Relaxed structures from a DFT study of Si on O's site in Ta2O5 (C2/c)

They can include metastable forms and reference structures, such as a clean host or a free molecule. Learned potentials proposed many of the starting structures, and made any amorphous part.

A periodic cell (O49SiTa20, charge +6), relaxed in r2SCAN:
70
Lattice="6.4114 -7.3006 0.0282 -7.7548 -2.4335 5.341 -5.068 -7.3006 -5.3974" pbc="T T T"
Ta -0.767 -13.47 -4.314
Ta -3.521 -10.924 -3.987
O -5.378 -6.744 -3.973
O -1.753 -14.944 -3.408
O -1.67 -10.137 -3.373
O -4.123 -9.361 -2.864
O -1.108 -7.512 -2.566
O -6.999 -9.924 -2.536
O -0.562 -12.631 -2.39
O -4.269 -5.245 -2.42
O -3.147 -11.812 -2.049
O 3.138 -9.496 -2.04
Si -5.628 -5.966 -1.743
Ta -7.944 -8.555 -1.506
O -6.028 -12.594 -1.399
Ta -1.398 -10.883 -1.434
O 0.453 -10.367 -1.401
O -5.888 -7.575 -1.444
Ta -1.262 -5.957 -1.408
Ta -4.251 -13.268 -1.326
Ta 2.179 -6.132 -1.272
O 0.443 -5.293 -1.307
Ta -4.35 -8.886 -1.095
Ta 2.259 -10.847 -1.024
O -2.444 -14.258 -0.702
O -8.833 -11.791 -0.7
O -2.468 -9.411 -0.686
O 4.017 -6.983 -0.692
O -2.446 -4.564 -0.62
O -5.03 -14.82 -0.288
O -5.145 -10.267 -0.264
O -5.188 -5.312 -0.27
O 1.485 -7.613 -0.199
O 1.492 -2.734 -0.205
O -7.801 -14.312 0.124
O -1.433 -11.903 0.118
O -7.816 -9.422 0.119
O -1.451 -7.032 0.077
O -1.459 -2.205 0.1
O -3.961 -7.677 0.536
O -3.952 -12.538 0.65
O -10.367 -10.065 0.559
O 2.541 -5.215 0.7
O -3.973 -2.841 0.699
Ta -8.499 -10.945 1.207
Ta -11.278 -8.506 1.152
Ta -8.475 -6.11 1.167
O -0.318 -9.235 1.317
Ta -2.072 -8.504 1.269
O -6.713 -6.843 1.336
Ta -1.972 -3.67 1.324
O -6.759 -11.653 1.429
Ta 1.415 -8.451 1.448
O -0.226 -4.36 1.398
Ta -4.951 -11.065 1.505
Ta -4.939 -6.173 1.539
O -3.128 -10.095 1.983
O -9.648 -7.621 1.973
O -3.107 -5.187 1.988
O -5.614 -4.572 2.414
O -5.612 -9.465 2.473
O 0.788 -6.986 2.512
O -2.099 -7.538 2.818
O -8.484 -5.179 2.781
O -4.591 -6.971 3.321
O -4.554 -2.08 3.339
Ta -2.632 -10.985 3.884
Ta -2.698 -6.033 3.949
O -0.937 -10.205 4.049
Ta -5.601 -3.708 4.047

A periodic cell (O49SiTa20, charge +5, atomic moments summing to 0.5 μB), relaxed in r2SCAN:
70
Lattice="6.4114 -7.3006 0.0282 -7.7548 -2.4335 5.341 -5.068 -7.3006 -5.3974" pbc="T T T"
Ta -0.831 -13.446 -4.295
Ta -3.49 -6.067 -4.115
Ta -3.565 -10.918 -3.983
O -5.38 -6.699 -3.709
O -1.745 -14.947 -3.393
O -1.682 -10.155 -3.37
O -4.159 -9.383 -2.894
O 2.073 -12.209 -2.551
O -1.025 -7.542 -2.556
O -7.061 -9.967 -2.548
O -0.547 -12.615 -2.384
O -3.173 -11.832 -2.047
O 3.132 -9.436 -2.042
Si -5.515 -6.048 -1.949
Ta -7.881 -8.547 -1.476
O -6.034 -12.62 -1.383
Ta -1.385 -10.922 -1.444
O -5.999 -7.61 -1.407
Ta -1.307 -6.006 -1.392
Ta -4.256 -13.305 -1.326
O 0.415 -10.302 -1.331
Ta 2.159 -6.115 -1.294
O 0.414 -5.319 -1.313
Ta -4.256 -8.749 -1.164
Ta 2.237 -10.818 -1.101
O -2.456 -14.273 -0.691
O -8.837 -11.811 -0.707
O -2.442 -9.408 -0.704
O 4.038 -6.971 -0.667
O -2.465 -4.567 -0.653
O -5.109 -5.409 -0.396
O -5.013 -14.863 -0.252
O -5.141 -10.077 -0.217
O 1.518 -7.602 -0.171
O 1.504 -2.743 -0.202
O -7.786 -14.335 0.128
O -1.434 -11.901 0.137
O -7.832 -9.443 0.13
O -1.437 -7.046 0.113
O -1.468 -2.201 0.101
O -3.955 -12.528 0.643
O -10.372 -10.082 0.59
O -3.928 -7.684 0.625
O 2.539 -5.224 0.729
O -3.97 -2.865 0.697
Ta -8.499 -10.972 1.214
Ta -8.465 -6.108 1.164
O -0.309 -9.25 1.338
Ta -2.072 -8.521 1.291
O -6.711 -6.836 1.335
Ta -2.017 -3.683 1.3
O -6.748 -11.668 1.394
Ta -4.952 -11.03 1.428
O -0.255 -4.371 1.373
Ta 1.43 -8.494 1.452
Ta -4.93 -6.156 1.46
O -3.125 -10.098 1.981
O -9.624 -7.64 1.975
O -3.105 -5.216 1.977
O -5.599 -4.574 2.413
O -5.625 -9.475 2.487
O 0.792 -7.013 2.517
O -2.075 -7.565 2.848
O -8.497 -5.188 2.784
O -4.591 -6.973 3.308
O -4.558 -2.085 3.345
Ta -2.653 -10.992 3.884
Ta -2.714 -6.054 3.946
Ta -5.587 -3.689 4.038
O -0.946 -10.229 4.069

A periodic cell (O49SiTa20, charge +4), relaxed in r2SCAN:
70
Lattice="6.4114 -7.3006 0.0282 -7.7548 -2.4335 5.341 -5.068 -7.3006 -5.3974" pbc="T T T"
Ta -0.904 -13.383 -4.306
Ta -3.533 -6.087 -4.079
Ta -3.63 -10.918 -3.997
O -1.747 -14.927 -3.408
O -1.731 -10.157 -3.402
O -4.266 -9.453 -2.899
O 2.003 -11.968 -2.698
O -7.118 -9.975 -2.593
O -0.945 -7.568 -2.59
O -0.516 -12.6 -2.45
O -3.197 -11.865 -2.079
Si -5.4 -6.031 -2.096
O 3.123 -9.377 -2.044
O -3.517 -6.903 -1.984
Ta -1.418 -10.949 -1.466
Ta -7.865 -8.525 -1.498
O -5.99 -7.602 -1.504
O -6.078 -12.637 -1.418
Ta -1.5 -6.076 -1.432
O 0.276 -5.381 -1.383
Ta -4.303 -13.34 -1.319
O 0.347 -10.242 -1.32
Ta 2.036 -6.067 -1.334
Ta 2.179 -10.763 -1.177
Ta -4.222 -8.66 -1.232
O -2.478 -14.284 -0.71
O -8.868 -11.817 -0.75
O -2.45 -9.417 -0.724
O 4.049 -6.96 -0.653
O -2.524 -4.535 -0.684
O -5.108 -5.391 -0.471
O -5.056 -14.864 -0.233
O -5.101 -10.028 -0.234
O 1.508 -7.579 -0.177
O 1.475 -2.738 -0.213
O -7.814 -14.323 0.114
O -1.452 -11.92 0.107
O -7.852 -9.456 0.087
O -1.484 -7.053 0.12
O -1.473 -2.195 0.09
O -3.971 -12.512 0.623
O -10.409 -10.097 0.591
O -3.966 -7.69 0.657
O 2.477 -5.227 0.684
O -3.999 -2.847 0.675
Ta -8.518 -10.985 1.189
Ta -8.51 -6.112 1.168
O -6.758 -11.676 1.339
O -0.323 -9.243 1.336
Ta -2.096 -8.538 1.286
O -6.738 -6.829 1.29
O -0.306 -4.394 1.322
Ta -2.065 -3.686 1.252
Ta -4.979 -10.988 1.371
Ta 1.424 -8.498 1.432
Ta -4.964 -6.134 1.376
O -9.651 -7.624 1.949
O -3.142 -5.23 1.944
O -3.141 -10.096 1.964
O -5.624 -4.578 2.398
O -5.661 -9.476 2.475
O 0.772 -7.024 2.512
O -2.107 -7.585 2.844
O -8.519 -5.161 2.759
O -4.649 -6.966 3.29
O -4.575 -2.079 3.328
Ta -2.696 -10.963 3.884
Ta -2.766 -6.063 3.903
Ta -5.604 -3.673 4.014
O -0.967 -10.224 4.052

A periodic cell (O49SiTa20, charge +3, atomic moments summing to 0.7 μB), relaxed in r2SCAN:
70
Lattice="6.4114 -7.3006 0.0282 -7.7548 -2.4335 5.341 -5.068 -7.3006 -5.3974" pbc="T T T"
Ta -0.672 -13.44 -4.079
Ta -3.584 -11.037 -4
Ta -3.528 -6.028 -3.961
Si -5.91 -8.561 -3.679
O -1.857 -10.06 -3.36
O -1.897 -14.905 -3.347
O -4.482 -9.241 -3.05
O -6.992 -9.701 -2.862
O 2.05 -11.946 -2.803
O -0.761 -7.561 -2.573
O -0.769 -12.474 -2.514
O -3.327 -11.765 -2.036
O 3.155 -9.399 -1.992
O -3.278 -6.953 -2.011
Ta -1.45 -10.942 -1.452
O -6.06 -7.842 -1.481
Ta -1.384 -6.1 -1.458
O -6.104 -12.627 -1.368
O 0.312 -10.213 -1.365
Ta -7.955 -8.46 -1.413
Ta -4.354 -13.33 -1.301
Ta 2.073 -10.916 -1.265
Ta 2.138 -6.086 -1.252
O 0.366 -5.363 -1.35
Ta -4.249 -8.437 -1.138
O -2.475 -14.236 -0.677
O -8.874 -11.844 -0.698
O -2.472 -9.373 -0.718
O -2.389 -4.467 -0.708
O 3.984 -6.979 -0.646
O -4.982 -14.867 -0.168
O -4.968 -10.021 -0.205
O 1.439 -7.579 -0.159
O 1.455 -2.717 -0.15
O -4.913 -5.107 -0.128
O -7.771 -14.391 0.135
O -7.847 -9.491 0.094
O -1.443 -7.012 0.143
O -1.458 -11.854 0.159
O -1.237 -2.036 0.238
O -10.387 -10.068 0.632
O -3.981 -7.632 0.649
O -3.886 -2.757 0.634
O -3.959 -12.51 0.672
O 2.497 -5.217 0.689
Ta -8.526 -11.001 1.205
Ta -8.535 -6.032 1.211
Ta -2.174 -3.824 1.152
O -6.759 -11.7 1.317
Ta -2.04 -8.524 1.257
O -6.775 -6.813 1.252
O -0.344 -4.34 1.348
Ta -5.002 -10.967 1.387
O -0.313 -9.257 1.367
Ta 1.475 -8.508 1.422
Ta -5.043 -6.086 1.441
O -3.104 -10.074 1.991
O -9.573 -7.626 1.96
O -3.121 -5.18 2.045
O -5.613 -9.468 2.504
O -5.663 -4.589 2.517
O 0.724 -7.045 2.571
O -2.111 -7.557 2.813
O -8.503 -5.158 2.836
O -4.617 -6.954 3.338
O -4.535 -2.142 3.349
Ta -2.78 -10.89 3.826
O -1.011 -10.202 4.037
Ta -2.79 -6.113 3.984
Ta -5.653 -3.648 4.112

A periodic cell (O49SiTa20, charge +1, atomic moments summing to 0.7 μB), relaxed in r2SCAN:
70
Lattice="6.4114 -7.3006 0.0282 -7.7548 -2.4335 5.341 -5.068 -7.3006 -5.3974" pbc="T T T"
Ta -0.722 -13.428 -4.066
Si -5.303 -8.2 -4.128
Ta -3.717 -6.127 -3.989
Ta -3.594 -11.046 -3.939
O -1.894 -14.932 -3.331
O -1.876 -10.05 -3.322
O -4.572 -9.22 -2.985
O 2.028 -11.951 -2.786
O -7.197 -9.944 -2.619
O -0.817 -12.464 -2.501
O -0.76 -7.568 -2.526
O -3.362 -11.765 -2.006
O 3.102 -9.382 -2.002
O -3.319 -6.97 -2.026
Ta -1.452 -6.051 -1.476
Ta -1.461 -10.924 -1.406
Ta -7.874 -8.503 -1.442
O 0.322 -5.365 -1.35
Ta -4.345 -13.383 -1.273
O -6.099 -12.658 -1.337
Ta 2.085 -10.951 -1.255
O 0.303 -10.229 -1.323
O -6.084 -7.75 -1.325
Ta 2.1 -6.095 -1.258
Ta -4.321 -8.428 -1.11
O -2.509 -14.263 -0.669
O -8.885 -11.848 -0.697
O -2.497 -9.37 -0.691
O -2.421 -4.439 -0.69
O 3.941 -6.965 -0.646
O -5.033 -14.937 -0.203
O -4.988 -10.034 -0.21
O 1.419 -7.568 -0.14
O -4.952 -5.089 -0.09
O 1.409 -2.61 -0.03
O -7.825 -14.378 0.139
O -7.763 -9.483 0.103
O -1.492 -6.993 0.127
O -1.507 -11.89 0.168
O -1.186 -1.901 0.287
O -10.181 -10.024 0.605
O -3.877 -2.724 0.643
O -4.001 -12.534 0.686
O -4.005 -7.614 0.679
O 2.427 -5.203 0.685
Ta -8.549 -10.952 1.229
Ta -8.58 -6.121 1.221
O -6.768 -11.728 1.304
O -0.336 -9.23 1.349
Ta -2.068 -8.489 1.25
O -6.788 -6.791 1.325
Ta -2.173 -3.721 1.266
Ta -5.042 -10.996 1.378
Ta 1.465 -8.507 1.449
O -0.351 -4.31 1.351
Ta -5.052 -6.04 1.496
O -3.148 -10.058 1.973
O -9.604 -7.663 1.959
O -3.119 -5.192 2.025
O -5.654 -9.475 2.501
O 0.707 -7.009 2.544
O -5.65 -4.581 2.606
O -2.135 -7.55 2.819
O -8.578 -5.184 2.832
O -4.638 -6.963 3.365
O -4.642 -2.079 3.377
Ta -2.842 -10.89 3.772
O -1.079 -10.209 3.92
Ta -2.806 -6.082 3.998
Ta -5.68 -3.557 4.189

A periodic cell (O49SiTa20, charge -2), relaxed in r2SCAN:
70
Lattice="6.4114 -7.3006 0.0282 -7.7548 -2.4335 5.341 -5.068 -7.3006 -5.3974" pbc="T T T"
Ta -0.55 -13.491 -4.059
Si -5.357 -8.159 -3.956
Ta -3.595 -11.082 -3.931
Ta -3.826 -6.246 -3.864
O -1.852 -10.041 -3.364
O -1.926 -14.9 -3.325
O -4.579 -9.428 -2.998
O 2.031 -11.927 -2.76
O -7.173 -9.928 -2.641
O -0.711 -7.512 -2.561
O -0.749 -12.452 -2.505
O -3.315 -11.797 -2.036
O 3.143 -9.359 -2.004
O -3.171 -6.862 -1.956
Ta -1.471 -10.955 -1.461
Ta -7.857 -8.476 -1.489
Ta -1.364 -5.975 -1.493
O -6.08 -12.607 -1.356
O 0.303 -10.191 -1.361
O 0.424 -5.311 -1.353
Ta 2.083 -10.886 -1.276
Ta -4.31 -8.321 -1.301
Ta -4.392 -13.489 -1.18
O -6.117 -7.743 -1.166
Ta 2.178 -6.08 -1.22
O -2.471 -9.332 -0.754
O -2.467 -14.243 -0.674
O -8.842 -11.843 -0.71
O -2.389 -4.409 -0.711
O 3.997 -6.962 -0.649
O -5.024 -14.924 -0.161
O -4.94 -9.956 -0.232
O 1.453 -7.565 -0.148
O -4.932 -5.052 -0.107
O 1.459 -2.671 -0.07
O -7.779 -14.378 0.099
O -7.809 -9.486 0.069
O -1.415 -6.961 0.097
O -1.476 -11.851 0.154
O -1.169 -1.934 0.273
O -10.231 -10.052 0.623
O -3.955 -7.577 0.633
O -3.868 -2.713 0.642
O -3.965 -12.49 0.674
O 2.457 -5.202 0.661
Ta -8.526 -10.931 1.208
Ta -2.071 -8.471 1.165
Ta -8.549 -6.108 1.204
Ta -2.139 -3.694 1.227
O -6.724 -11.651 1.292
Ta -4.976 -10.903 1.328
O -0.333 -9.209 1.303
O -6.75 -6.756 1.323
O -0.35 -4.378 1.284
Ta 1.474 -8.48 1.47
Ta -4.991 -6.042 1.456
O -3.105 -10.043 1.966
O -9.503 -7.592 1.986
O -3.092 -5.173 1.986
O -5.595 -9.442 2.512
O 0.688 -7.025 2.564
O -5.6 -4.593 2.595
O -2.11 -7.53 2.756
O -8.524 -5.153 2.813
O -4.591 -6.956 3.336
O -4.643 -2.092 3.371
Ta -2.786 -10.906 3.804
O -1.025 -10.218 3.877
Ta -2.767 -6.089 3.978
Ta -5.662 -3.598 4.2

A periodic cell (O49SiTa20), relaxed in r2SCAN:
70
Lattice="6.4114 -7.3006 0.0282 -7.7548 -2.4335 5.341 -5.068 -7.3006 -5.3974" pbc="T T T"
Ta -0.741 -13.392 -4.074
Si -5.147 -8.242 -4.1
Ta -3.613 -11.11 -3.906
Ta -3.772 -6.274 -3.853
O -1.744 -14.917 -3.374
O -1.85 -10.05 -3.35
O -4.542 -9.444 -3.015
O 1.999 -11.967 -2.777
O -7.173 -9.959 -2.601
O -0.766 -12.412 -2.539
O -0.71 -7.526 -2.521
O -3.307 -11.795 -2.034
O 3.13 -9.366 -2.021
O -3.181 -6.861 -1.93
Ta -1.368 -5.965 -1.476
O -6.078 -12.644 -1.368
Ta -1.492 -10.897 -1.411
Ta -7.89 -8.533 -1.413
O 0.412 -5.296 -1.358
Ta 2.092 -10.905 -1.299
O 0.306 -10.212 -1.35
Ta -4.347 -8.31 -1.315
O -6.146 -7.729 -1.263
Ta 2.159 -6.09 -1.284
Ta -4.379 -13.513 -1.161
O -2.468 -14.268 -0.657
O -8.839 -11.844 -0.695
O -2.485 -9.318 -0.748
O 3.969 -6.942 -0.699
O -2.394 -4.391 -0.703
O -4.948 -9.954 -0.262
O -5.032 -14.943 -0.158
O 1.46 -7.55 -0.144
O -4.93 -5.042 -0.097
O 1.458 -2.649 -0.033
O -7.804 -14.371 0.129
O -7.748 -9.493 0.129
O -1.417 -6.937 0.122
O -1.487 -11.866 0.156
O -1.168 -1.843 0.329
O -10.156 -10.031 0.63
O -3.971 -7.576 0.627
O -3.86 -2.698 0.648
O -3.968 -12.501 0.652
O 2.477 -5.226 0.664
Ta -2.1 -8.43 1.17
Ta -8.554 -6.113 1.223
O -6.716 -11.685 1.291
Ta -8.51 -10.963 1.266
Ta -4.984 -10.913 1.294
O -0.334 -9.19 1.281
O -6.757 -6.762 1.321
O -0.356 -4.364 1.277
Ta -2.162 -3.688 1.257
Ta 1.436 -8.502 1.443
Ta -5.01 -6.029 1.463
O -3.116 -10.044 1.955
O -9.544 -7.619 1.974
O -3.095 -5.17 2.012
O -5.622 -9.447 2.467
O 0.814 -7.02 2.551
O -5.604 -4.583 2.618
O -2.114 -7.528 2.771
O -8.552 -5.169 2.833
O -4.592 -6.951 3.343
O -4.624 -2.08 3.367
Ta -2.811 -10.875 3.767
O -1.043 -10.224 3.857
Ta -2.774 -6.064 3.979
Ta -5.671 -3.592 4.223

A periodic cell (O49SiTa20, charge -1, atomic moments summing to 0.7 μB), relaxed in r2SCAN:
70
Lattice="6.4114 -7.3006 0.0282 -7.7548 -2.4335 5.341 -5.068 -7.3006 -5.3974" pbc="T T T"
Ta -0.627 -13.444 -4.073
Si -5.268 -8.168 -4.03
Ta -3.602 -11.095 -3.925
Ta -3.779 -6.25 -3.856
O -1.853 -10.049 -3.356
O -1.852 -14.927 -3.334
O -4.566 -9.424 -3.019
O 2.024 -11.945 -2.764
O -7.171 -9.942 -2.618
O -0.759 -12.443 -2.513
O -0.71 -7.518 -2.539
O -3.317 -11.795 -2.033
O 3.136 -9.36 -2.011
O -3.169 -6.864 -1.94
Ta -1.364 -5.966 -1.477
O -6.083 -12.621 -1.362
Ta -1.482 -10.938 -1.44
O 0.303 -10.202 -1.356
Ta -7.887 -8.507 -1.44
O 0.421 -5.305 -1.354
Ta 2.085 -10.89 -1.283
Ta -4.327 -8.316 -1.318
Ta -4.389 -13.492 -1.174
O -6.141 -7.741 -1.235
Ta 2.173 -6.081 -1.246
O -2.481 -9.328 -0.754
O -2.474 -14.254 -0.661
O -8.84 -11.843 -0.702
O 3.987 -6.953 -0.674
O -2.386 -4.397 -0.704
O -5.028 -14.925 -0.155
O -4.949 -9.951 -0.249
O 1.458 -7.558 -0.146
O -4.931 -5.047 -0.104
O 1.464 -2.672 -0.061
O -7.793 -14.372 0.106
O -7.78 -9.491 0.109
O -1.415 -6.952 0.109
O -1.484 -11.857 0.161
O -1.163 -1.887 0.297
O -10.194 -10.048 0.625
O -3.967 -7.577 0.623
O -3.863 -2.707 0.642
O -3.967 -12.491 0.666
O 2.469 -5.219 0.669
Ta -8.519 -10.951 1.245
Ta -2.077 -8.46 1.165
Ta -8.556 -6.11 1.213
Ta -2.147 -3.689 1.247
O -6.719 -11.668 1.293
Ta -4.981 -10.903 1.31
O -0.328 -9.194 1.299
O -6.756 -6.759 1.315
O -0.352 -4.371 1.281
Ta 1.471 -8.48 1.46
Ta -5.001 -6.044 1.451
O -3.109 -10.045 1.961
O -9.525 -7.613 1.976
O -3.094 -5.169 1.997
O -5.605 -9.443 2.494
O 0.738 -7.02 2.56
O -5.6 -4.59 2.603
O -2.115 -7.527 2.757
O -8.54 -5.169 2.828
O -4.593 -6.951 3.335
O -4.635 -2.09 3.373
Ta -2.797 -10.896 3.786
O -1.033 -10.224 3.867
Ta -2.773 -6.075 3.973
Ta -5.666 -3.604 4.206

A periodic cell (O119SiTa48, charge -2), relaxed in r2SCAN:
168
Lattice="-12.8228 0 -0.0563 -3.7247 7.3006 -10.7666 -3.7247 -7.3006 -10.7666" pbc="T T T"
O -17.673 -0.347 -20.919
Si -7.766 -0.856 -20.069
Ta -19.033 1.019 -20.06
O -10.745 -0.333 -19.457
O -13.199 0.244 -18.967
O -15.949 -0.274 -18.712
O -12.116 -2.137 -18.156
O -18.413 0.374 -18.149
Ta -10.271 -1.19 -17.612
Ta -16.614 1.257 -17.632
O -14.848 1.975 -17.466
Ta -6.738 -1.069 -17.431
Ta -13.108 1.194 -17.393
O -8.534 -0.49 -17.244
O -17.686 -2.065 -16.936
O -17.677 2.77 -16.85
O -11.281 0.325 -16.816
O -7.331 -2.715 -16.357
O -13.767 -0.303 -16.271
O -7.375 2.159 -16.252
O -16.647 0.267 -16.05
O -10.31 -2.214 -16.046
O -10.253 2.668 -15.986
O -12.781 -2.842 -15.486
O -6.356 -0.339 -15.486
O -12.765 2.075 -15.44
Ta -17.326 -1.239 -14.971
Ta -10.878 -3.697 -14.922
O -15.567 -1.977 -14.863
Ta -10.943 1.175 -14.87
Ta -17.347 3.604 -14.933
O -9.105 -4.38 -14.843
Ta -7.322 -3.64 -14.78
O -9.157 0.481 -14.751
O -15.566 2.916 -14.811
Ta -13.776 -1.32 -14.714
Ta -7.387 1.179 -14.694
Ta -13.792 3.63 -14.702
O -5.513 -2.785 -14.181
O -11.947 -0.381 -14.158
O -5.528 2.06 -14.126
O -11.912 4.475 -14.145
O -14.42 -4.644 -13.625
O -8.02 -2.179 -13.618
O -14.464 0.22 -13.629
O -8.021 2.693 -13.576
O -14.393 5.107 -13.568
O -17.309 -5.145 -13.398
O -17.341 -0.289 -13.381
O -10.9 -2.746 -13.339
O -10.917 2.129 -13.295
O -17.348 4.52 -13.311
O -6.989 -4.543 -12.793
O -13.423 -2.138 -12.797
O -7.025 0.328 -12.755
O -13.425 2.739 -12.774
O -7.002 5.197 -12.755
Ta -5.161 6.102 -12.28
Ta -11.546 -6.091 -12.219
O -9.77 -5.383 -12.153
Ta -5.174 -3.679 -12.17
O -16.214 -2.942 -12.156
Ta -11.631 -1.284 -12.215
Ta -5.172 1.197 -12.2
O -16.218 1.895 -12.153
Ta -11.588 3.644 -12.194
O -9.829 -0.551 -12.124
Ta -14.44 1.178 -12.071
O -9.803 4.347 -12.102
Ta -7.986 -6.067 -12.003
Ta -14.512 -3.789 -11.967
Ta -8.062 -1.24 -12.029
Ta -8.03 3.664 -12.012
Ta -14.434 6.128 -11.99
O -12.573 -4.571 -11.452
O -12.609 0.314 -11.469
O -6.143 2.813 -11.451
O -12.571 5.177 -11.474
O -6.19 -2.118 -11.441
O -15.152 -5.24 -10.952
O -8.694 -2.729 -10.905
O -15.11 -0.308 -10.936
O -8.66 2.151 -10.891
O -15.095 4.59 -10.922
O -8.697 7.011 -10.925
O -11.483 -7.064 -10.66
O -5.105 -4.669 -10.645
O -11.593 -2.193 -10.63
O -5.186 0.241 -10.627
O -11.589 2.666 -10.628
O -4.911 5.307 -10.463
O -7.682 -5.222 -10.119
O -14.103 -2.828 -10.1
O -7.688 -0.376 -10.081
O -14.116 2.042 -10.115
O -7.605 4.535 -10.112
Ta -5.656 -6.216 -9.463
Ta -12.257 -3.74 -9.512
Ta -5.851 -1.282 -9.512
Ta -12.256 1.158 -9.535
O -4.084 2.884 -9.463
Ta -5.875 3.576 -9.511
Ta -12.242 6.079 -9.532
O -10.466 -4.406 -9.431
O -4.068 -1.968 -9.405
Ta -15.107 -1.281 -9.37
O -10.478 0.454 -9.437
Ta -15.115 3.55 -9.384
O -10.474 5.327 -9.431
Ta -8.675 -3.743 -9.349
Ta -8.712 1.154 -9.333
Ta -8.699 6.095 -9.33
O -6.842 -2.828 -8.763
O -13.271 -0.381 -8.793
O -6.836 2.075 -8.764
O -13.349 4.53 -8.784
O -13.229 -5.208 -8.738
O -3.227 5.131 -8.352
O -3.038 -4.664 -8.16
O -9.352 -2.204 -8.22
O -2.948 0.246 -8.207
O -9.367 2.658 -8.235
O -12.248 -2.721 -7.952
O -5.854 -0.295 -7.95
O -12.302 2.157 -7.988
O -5.851 4.614 -7.972
O -5.799 -5.222 -7.871
O -8.35 -4.574 -7.405
O -14.766 -2.114 -7.43
O -8.346 0.316 -7.409
O -14.813 2.799 -7.446
Ta -12.954 3.696 -6.874
Ta -6.483 -3.728 -6.831
Ta -12.906 -1.239 -6.849
O -11.136 -0.531 -6.755
Ta -6.511 1.187 -6.803
O -11.163 4.341 -6.775
O -4.751 -2.928 -6.708
Ta -9.35 -1.258 -6.657
O -4.736 1.907 -6.745
Ta -9.386 3.635 -6.663
Ta -2.973 -3.666 -6.645
Ta -2.962 1.201 -6.631
O -7.533 -2.136 -6.078
O -13.941 0.329 -6.127
O -7.535 2.726 -6.096
O -10.043 2.12 -5.557
O -10.055 -2.72 -5.518
O -3.638 -0.29 -5.522
O -12.935 -2.174 -5.253
O -12.945 2.704 -5.309
O -6.488 0.225 -5.245
O -2.62 -2.786 -4.651
O -9.005 -0.377 -4.71
O -2.612 2.067 -4.713
Ta -13.572 1.2 -4.198
Ta -7.203 -1.286 -4.138
O -11.81 0.48 -4.104
O -5.412 -1.98 -4.031
Ta -10.026 1.187 -3.965
Ta -3.661 -1.251 -3.944
O -1.772 -0.365 -3.367
O -8.18 2.049 -3.411
O -4.264 0.239 -2.817
O -7.175 -0.307 -2.578
O -9.667 0.32 -2.029
O -12.5 -0.516 -1.538
O -2.436 0.293 -0.664
